Relaxed structures: La4Pd2Sn5

Films of La4Pd2Sn5 with (110) faces were cut to different thicknesses. Each has the bulk's composition, and bare surfaces. Indices refer to the conventional cell of the ordered crystal (C2/m). The in-plane lattice was held at the bulk's, and all atoms relaxed.

The (110) surface of La4Pd2Sn5 (C2/m), 4.3 Å film, relaxed in r2SCAN:
11
Lattice="7.7384 -0.0034 0 -0.9205 9.0132 0 0 0 16.2407" pbc="T T F"
La 0.229 1.681 6.713
Sn 4.742 8.311 6.698
Sn 2.902 3.956 6.844
Pd 2.659 6.622 7.238
La 5.826 5.44 7.768
Sn 0.507 7.937 8.12
La 3.846 1.417 8.472
Pd 7.013 0.235 9.003
Sn 6.77 2.901 9.397
La 1.705 5.179 9.528
Sn 4.009 7.559 9.543

The (110) surface of La4Pd2Sn5 (C2/m), 4.3 Å film, relaxed in PBEsol:
11
Lattice="7.6387 0.0031 0 -0.901 8.9018 0 0 0 16.2407" pbc="T T F"
Sn 4.682 8.24 6.7
La 0.213 1.676 6.757
Sn 2.917 3.884 6.825
Pd 2.645 6.521 7.236
La 5.788 5.393 7.738
Sn 0.507 7.84 8.12
La 3.765 1.388 8.502
Pd 6.908 0.259 9.005
Sn 6.636 2.896 9.415
La 1.701 5.101 9.484
Sn 3.97 7.442 9.54

The (110) surface of La4Pd2Sn5 (C2/m), 8.6 Å film, relaxed in r2SCAN:
22
Lattice="7.7384 -0.0034 0 -0.9205 9.0132 0 0 0 20.5258" pbc="T T F"
Sn 5.037 8.135 6.591
La 0.187 1.709 6.754
Sn 2.633 4 6.777
Pd 2.806 6.703 7.301
La 4.043 1.376 7.933
Sn 0.354 7.824 7.862
La 5.379 5.35 8.323
Pd 5.873 8.922 9.193
Sn 6.848 2.613 9.646
La 1.601 4.963 9.649
Sn 3.379 7.796 9.718
Sn 6.8 6.997 10.807
La 1.759 0.82 10.876
Sn 4.251 3.167 10.879
Pd 4.306 5.872 11.333
La 5.721 0.431 12.203
La 7.056 4.404 12.592
Sn 2.086 6.973 12.663
Pd -0.366 8.093 13.225
Sn 0.728 1.784 13.748
La 3.174 4.074 13.772
Sn 5.141 6.658 13.934

The (110) surface of La4Pd2Sn5 (C2/m), 8.6 Å film, relaxed in PBEsol:
22
Lattice="7.6387 0.0031 0 -0.901 8.9018 0 0 0 20.5258" pbc="T T F"
Sn 4.979 8.042 6.599
La 0.183 1.681 6.812
Sn 2.579 3.972 6.844
Pd 2.797 6.623 7.319
Sn 0.38 7.714 7.891
La 3.986 1.362 7.962
La 5.328 5.294 8.359
Pd 5.792 8.819 9.18
Sn 6.774 2.59 9.668
La 1.575 4.897 9.704
Sn 3.322 7.7 9.732
La 1.747 0.818 10.822
Sn 6.738 6.92 10.793
Sn 4.187 3.128 10.858
Pd 4.268 5.801 11.345
La 5.633 0.424 12.167
La 6.975 4.356 12.563
Sn 2.041 6.903 12.634
Pd -0.376 7.995 13.206
Sn 0.743 1.743 13.681
La 3.139 4.034 13.714
Sn 5.081 6.578 13.927

The (110) surface of La4Pd2Sn5 (C2/m), 12.9 Å film, relaxed in r2SCAN:
33
Lattice="7.7384 -0.0034 0 -0.9205 9.0132 0 0 0 24.8108" pbc="T T F"
Sn 5.136 8.172 6.545
La 0.242 1.794 6.722
Sn 2.767 4.034 6.711
Pd 2.897 6.738 7.216
Sn 0.434 7.899 7.742
La 4.068 1.366 7.837
La 5.432 5.411 8.319
Pd 5.937 8.907 9.149
La 1.545 5.019 9.53
Sn 3.4 7.805 9.642
Sn 6.836 2.579 9.66
Sn 4.13 3.194 10.782
La 1.672 0.777 10.913
Sn 6.726 6.992 10.886
Pd 4.251 5.852 11.361
La 5.623 0.428 12.142
Sn 1.934 6.86 12.405
La 6.903 4.276 12.669
Pd -0.383 7.869 13.45
La 3.116 3.93 13.898
Sn 4.88 6.724 13.925
Sn 0.657 1.513 14.029
Sn 5.69 2.124 15.151
Sn 0.467 5.916 15.168
La 2.323 8.702 15.28
Pd 5.669 4.809 15.662
La 6.174 8.306 16.492
La 0.72 3.341 16.974
Sn 3.433 5.821 17.068
Pd 0.97 6.982 17.595
Sn 2.021 0.673 18.099
La 4.545 2.913 18.089
Sn 6.47 5.544 18.266

The (110) surface of La4Pd2Sn5 (C2/m), 12.9 Å film, relaxed in PBEsol:
33
Lattice="7.6387 0.0031 0 -0.901 8.9018 0 0 0 24.8108" pbc="T T F"
Sn 5.078 8.083 6.591
La 0.242 1.776 6.823
Sn 2.733 4.006 6.785
Pd 2.879 6.657 7.261
Sn 0.46 7.796 7.833
La 4.016 1.357 7.896
La 5.387 5.35 8.375
Pd 5.854 8.81 9.173
La 1.523 4.946 9.593
Sn 6.758 2.559 9.715
Sn 3.346 7.712 9.682
Sn 4.066 3.152 10.789
La 1.66 0.774 10.933
Sn 6.663 6.91 10.894
Pd 4.212 5.776 11.375
La 5.546 0.427 12.143
Sn 1.914 6.778 12.405
La 6.822 4.23 12.668
Pd -0.383 7.779 13.436
La 3.07 3.879 13.878
Sn 4.804 6.648 13.917
Sn 0.664 1.501 14.022
Sn 5.611 2.097 15.096
Sn 0.483 5.843 15.129
La 2.306 8.609 15.217
Pd 5.613 4.748 15.638
La 6.081 8.208 16.436
La 0.714 3.296 16.914
Sn 3.369 5.759 16.978
Pd 0.95 6.899 17.55
Sn 1.997 0.648 18.025
La 4.488 2.877 17.987
Sn 6.39 5.476 18.22
